Relaxed structures: I4/mcm Ta2B(001) on P4/mmm MnPd(001)

1 cell of Ta2B(001) on 2 of MnPd(001), with [100] along [010]; the film is strained by −1.5% and −1.5% in the plane and +1.3% along its normal. The learned potential PET-MAD placed the film on the substrate, for up to three pairs of terminations. DFT then relaxed up to 6 Å on each side of the interface, with the rest of the substrate held and the rest of the film rigid, and the same atoms of each slab alone.

The interface (10 B, 16 Mn, 16 Pd and 20 Ta atoms), relaxed in r2SCAN+rVV10:
62
Lattice="4.0187 4.0187 0 -4.0187 4.0187 0 0 0 38.4" pbc="T T F"
Pd 0 2.009 6.632
Pd -2.009 4.019 6.632
Pd 2.009 4.019 6.632
Pd 0 6.028 6.632
Mn 0 0 8.432
Mn -2.009 2.009 8.432
Mn 2.009 2.009 8.432
Mn 0 4.019 8.432
Pd 0 2.009 10.232
Pd -2.009 4.019 10.232
Pd 2.009 4.019 10.232
Pd 0 6.028 10.232
Mn 0 0 12.031
Mn -2.009 2.009 12.031
Mn 2.009 2.009 12.031
Mn 0 4.019 12.031
Pd 0 2.009 13.831
Pd -2.009 4.019 13.831
Pd 2.009 4.019 13.831
Pd 0 6.028 13.831
Mn 0.001 0 15.608
Mn -2.009 2.01 15.607
Mn 2.01 2.01 15.607
Mn 0 4.019 15.608
Pd 0.002 2.016 17.389
Pd -2.015 4.02 17.389
Pd 2.016 4.019 17.389
Pd 0 6.022 17.389
Mn 0.001 0.001 19.151
Mn -2.008 2.01 19.175
Mn 2.011 2.01 19.181
Mn 0.002 4.019 19.151
Ta -0.003 1.484 21.379
Ta -1.479 4.014 21.38
Ta 1.485 4.027 21.379
Ta 0.009 6.557 21.38
B -2.006 2.011 22.642
B 2.012 2.011 22.594
Ta 0.011 2.685 23.823
Ta -2.679 4.029 23.823
Ta 2.686 4.013 23.823
Ta -0.005 5.357 23.823
B -2.006 2.012 25.004
B 2.012 2.012 25.052
Ta -0.001 1.335 26.268
Ta -1.329 4.017 26.268
Ta 1.336 4.025 26.268
Ta 0.007 6.707 26.268
B -2.006 2.011 27.451
B 2.012 2.011 27.452
Ta 0.002 2.665 28.721
Ta -2.659 4.021 28.72
Ta 2.665 4.021 28.721
Ta 0.004 5.378 28.72
B -2.005 2.011 29.991
B -2.005 6.031 29.989
Ta 0.004 1.365 31.186
Ta -1.356 4.02 31.184
Ta 1.367 4.021 31.189
Ta 0.004 6.677 31.187
B -2.004 2.012 31.845
B -2.006 6.027 31.84

The strained slab of I4/mcm Ta2B(001) alone (10 B and 20 Ta atoms), relaxed in r2SCAN+rVV10:
30
Lattice="4.0187 4.0187 0 -4.0187 4.0187 0 0 0 24" pbc="T T F"
Ta 0.005 1.329 6.782
Ta -1.321 4.022 6.782
Ta 1.331 4.021 6.782
Ta 0.005 6.714 6.782
B -2.004 2.012 7.922
B -2.004 6.03 7.923
Ta 0.005 2.669 9.208
Ta -2.662 4.021 9.208
Ta 2.671 4.021 9.208
Ta 0.005 5.373 9.208
B -2.004 2.012 10.412
B -2.004 6.031 10.41
Ta 0.005 1.327 11.652
Ta -1.32 4.021 11.652
Ta 1.33 4.021 11.652
Ta 0.005 6.715 11.652
B -2.004 2.012 12.834
B -2.005 6.03 12.836
Ta 0.004 2.665 14.104
Ta -2.658 4.021 14.104
Ta 2.667 4.021 14.105
Ta 0.006 5.379 14.104
B -2.003 2.011 15.375
B -2.003 6.031 15.373
Ta 0.006 1.365 16.569
Ta -1.355 4.021 16.568
Ta 1.369 4.022 16.573
Ta 0.005 6.678 16.571
B -2.002 2.012 17.228
B -2.004 6.028 17.224

The interface (10 B, 16 Mn, 16 Pd and 20 Ta atoms), relaxed in r2SCAN+rVV10:
62
Lattice="4.0187 4.0187 0 -4.0187 4.0187 0 0 0 38.4" pbc="T T F"
Pd 0 2.009 6.512
Pd -2.009 4.019 6.512
Pd 2.009 4.019 6.512
Pd 0 6.028 6.512
Mn 0 0 8.312
Mn -2.009 2.009 8.312
Mn 2.009 2.009 8.312
Mn 0 4.019 8.312
Pd 0 2.009 10.112
Pd -2.009 4.019 10.112
Pd 2.009 4.019 10.112
Pd 0 6.028 10.112
Mn 0 0 11.911
Mn -2.009 2.009 11.911
Mn 2.009 2.009 11.911
Mn 0 4.019 11.911
Pd 0 2.009 13.711
Pd -2.009 4.019 13.711
Pd 2.009 4.019 13.711
Pd 0 6.028 13.711
Mn 0 0 15.49
Mn -2.009 2.009 15.499
Mn 2.009 2.009 15.499
Mn 0 4.019 15.512
Pd 0 1.994 17.291
Pd -2.024 4.019 17.291
Pd 2.024 4.018 17.291
Pd 0 6.043 17.291
Mn 0 4.018 19.01
Mn -2.01 2.01 19.071
Mn -2.009 6.027 19.071
Mn 0 0.001 19.168
B 0.002 4.021 20.973
Ta 0.591 1.951 21.459
Ta -2.069 3.432 21.459
Ta 2.072 4.61 21.459
Ta -0.588 6.092 21.459
B 0.002 4.021 22.664
B 0.002 0.003 22.907
Ta -0.662 2.053 23.951
Ta 1.97 3.357 23.951
Ta -1.966 4.686 23.951
Ta 0.666 5.99 23.951
B 0.002 0.003 25.001
B 0.002 4.021 25.293
Ta 0.669 2.012 26.399
Ta -2.007 3.354 26.398
Ta 2.011 4.689 26.399
Ta -0.666 6.032 26.398
B 0.002 4.021 27.537
B 0.002 0.002 27.673
Ta -0.646 2.033 28.866
Ta 1.992 3.374 28.866
Ta -1.987 4.669 28.866
Ta 0.649 6.01 28.866
B -4.016 4.02 30.016
B 0.004 4.021 30.176
Ta 0.654 1.982 31.311
Ta -2.04 3.372 31.309
Ta 2.044 4.67 31.311
Ta -0.645 6.065 31.314
B 0.001 4.019 31.949

The strained slab of I4/mcm Ta2B(001) alone (10 B and 20 Ta atoms), relaxed in r2SCAN+rVV10:
30
Lattice="4.0187 4.0187 0 -4.0187 4.0187 0 0 0 25.6" pbc="T T F"
B 0.003 4.024 7.217
Ta 0.653 1.971 7.904
Ta -2.049 3.375 7.904
Ta 2.056 4.673 7.904
Ta -0.646 6.077 7.904
B 0.004 4.024 9.005
B 0.004 0.005 9.276
Ta -0.666 2.065 10.358
Ta 1.962 3.354 10.358
Ta -1.955 4.693 10.358
Ta 0.673 5.983 10.358
B 0.004 0.005 11.405
B 0.004 4.024 11.691
Ta 0.671 2.014 12.803
Ta -2.005 3.356 12.803
Ta 2.012 4.691 12.803
Ta -0.664 6.034 12.803
B 0.003 4.023 13.941
B 0.003 0.004 14.078
Ta -0.645 2.035 15.27
Ta 1.993 3.376 15.27
Ta -1.986 4.671 15.271
Ta 0.65 6.012 15.271
B 0.004 0.004 16.42
B 0.005 4.024 16.58
Ta 0.655 1.984 17.715
Ta -2.038 3.374 17.714
Ta 2.045 4.673 17.716
Ta -0.644 6.067 17.719
B 0.003 4.022 18.353

The interface (10 B, 16 Mn, 16 Pd and 20 Ta atoms), relaxed in r2SCAN+rVV10:
62
Lattice="4.0187 4.0187 0 -4.0187 4.0187 0 0 0 38.4" pbc="T T F"
Pd 0 2.009 6.789
Pd -2.009 4.019 6.789
Pd 2.009 4.019 6.789
Pd 0 6.028 6.789
Mn 0 0 8.588
Mn -2.009 2.009 8.588
Mn 2.009 2.009 8.588
Mn 0 4.019 8.588
Pd 0 2.009 10.388
Pd -2.009 4.019 10.388
Pd 2.009 4.019 10.388
Pd 0 6.028 10.388
Mn 0 0 12.188
Mn -2.009 2.009 12.188
Mn 2.009 2.009 12.188
Mn 0 4.019 12.188
Pd 0 2.009 13.988
Pd -2.009 4.019 13.988
Pd 2.009 4.019 13.988
Pd 0 6.028 13.988
Mn 2.023 2.027 15.787
Mn -4.003 4.004 15.787
Mn -0.02 4.035 15.787
Mn 1.992 6.011 15.787
Pd -2.012 4.02 17.459
Pd 2.006 4.019 17.459
Pd -0.003 2.01 17.597
Pd -0.003 6.03 17.689
Mn -1.97 2.531 19.506
Mn 0.512 3.976 19.505
Mn 3.493 4.066 19.506
Mn -2.061 5.511 19.505
B -0.008 6.031 20.524
B -0.008 2.012 20.868
Ta 2.058 2.697 21.851
Ta -3.342 3.965 21.851
Ta -0.693 4.079 21.851
Ta 1.944 5.346 21.851
B -0.008 2.012 22.863
B -0.009 6.031 23.255
Ta -1.975 2.68 24.296
Ta 0.659 3.979 24.296
Ta 3.342 4.065 24.296
Ta -2.061 5.364 24.296
B -0.009 6.031 25.388
B -0.009 2.013 25.602
Ta 2 2.68 26.752
Ta -3.36 4.021 26.752
Ta -0.676 4.022 26.751
Ta 2.001 5.364 26.751
B -0.009 2.011 27.968
B -0.009 6.03 27.964
Ta -2.019 2.654 29.213
Ta 0.633 4.022 29.214
Ta 3.368 4.021 29.213
Ta -2.016 5.389 29.214
B -0.007 2.01 30.455
B -0.007 6.029 30.462
Ta 1.999 2.673 31.621
Ta -3.365 4.022 31.62
Ta -0.671 4.019 31.619
Ta 2.006 5.371 31.619

The strained slab of I4/mcm Ta2B(001) alone (10 B and 20 Ta atoms), relaxed in r2SCAN+rVV10:
30
Lattice="4.0187 4.0187 0 -4.0187 4.0187 0 0 0 24" pbc="T T F"
B -0.013 2.019 6.779
B -0.013 6.038 6.779
Ta 1.996 2.688 7.461
Ta -3.363 4.029 7.461
Ta -0.682 4.029 7.461
Ta 1.996 5.37 7.461
B -0.013 6.038 8.649
B -0.013 2.02 8.651
Ta -2.023 2.692 9.916
Ta 0.659 4.029 9.916
Ta 3.333 4.029 9.916
Ta -2.022 5.366 9.916
B -0.013 2.019 11.149
B -0.013 6.038 11.152
Ta 1.996 2.687 12.361
Ta -3.364 4.029 12.361
Ta -0.681 4.029 12.36
Ta 1.997 5.371 12.36
B -0.013 2.018 13.577
B -0.013 6.037 13.573
Ta -2.023 2.66 14.822
Ta 0.628 4.029 14.823
Ta 3.363 4.028 14.822
Ta -2.02 5.396 14.823
B -0.011 2.017 16.064
B -0.012 6.036 16.072
Ta 1.995 2.68 17.23
Ta -3.369 4.029 17.229
Ta -0.676 4.026 17.228
Ta 2.001 5.378 17.228
